Relaxed structures: P42/mnm SnO2(101) on P42/mnm TiO2(100)

1 cell of SnO2(101) on 2 of TiO2(100), with [010] along [010]; the film is strained by +3.2% and −3.5% in the plane and +0.3% along its normal. The learned potential PET-MAD placed the film on the substrate, for up to three pairs of terminations. DFT then relaxed up to 6 Å on each side of the interface, with the rest of the substrate held and the rest of the film rigid, and the same atoms of each slab alone.

The strained slab of P42/mnm SnO2(101) alone (28 O and 14 Sn atoms), relaxed in r2SCAN+rVV10:
42
Lattice="0 4.5875 0 -5.9148 0 0 0 0 30.72" pbc="T T F"
O -3.202 0.877 6.523
O -0.245 1.406 6.523
Sn -1.564 0.186 7.409
Sn -4.521 2.095 7.408
O -2.77 3.186 8.125
O -5.73 3.681 8.125
O -1.358 0.912 9.283
O -4.316 1.369 9.283
Sn -2.635 2.323 10.03
Sn -5.592 4.545 10.03
O -0.961 3.201 10.854
O -3.92 3.666 10.854
O -5.481 0.893 11.88
O -2.53 1.388 11.878
Sn -0.831 2.288 12.694
Sn -3.79 4.583 12.693
O -5.047 3.188 13.51
O -2.095 3.685 13.506
O -3.632 0.893 14.545
O -0.68 1.388 14.544
Sn -4.897 2.288 15.36
Sn -1.94 4.583 15.359
O -3.198 3.188 16.175
O -0.246 3.685 16.172
O -1.783 0.893 17.211
O -4.746 1.388 17.209
Sn -3.048 2.288 18.026
Sn -0.091 4.583 18.024
O -1.349 3.188 18.841
O -4.311 3.685 18.837
O -5.87 0.912 19.861
O -2.916 1.376 19.863
Sn -4.202 0.032 20.692
Sn -1.243 2.251 20.693
O -5.479 3.206 21.435
O -2.52 3.667 21.43
O -4.059 0.898 22.594
O -1.102 1.389 22.596
Sn -5.264 2.481 23.317
Sn -2.305 4.387 23.314
O -3.629 3.174 24.209
O -0.669 3.7 24.209
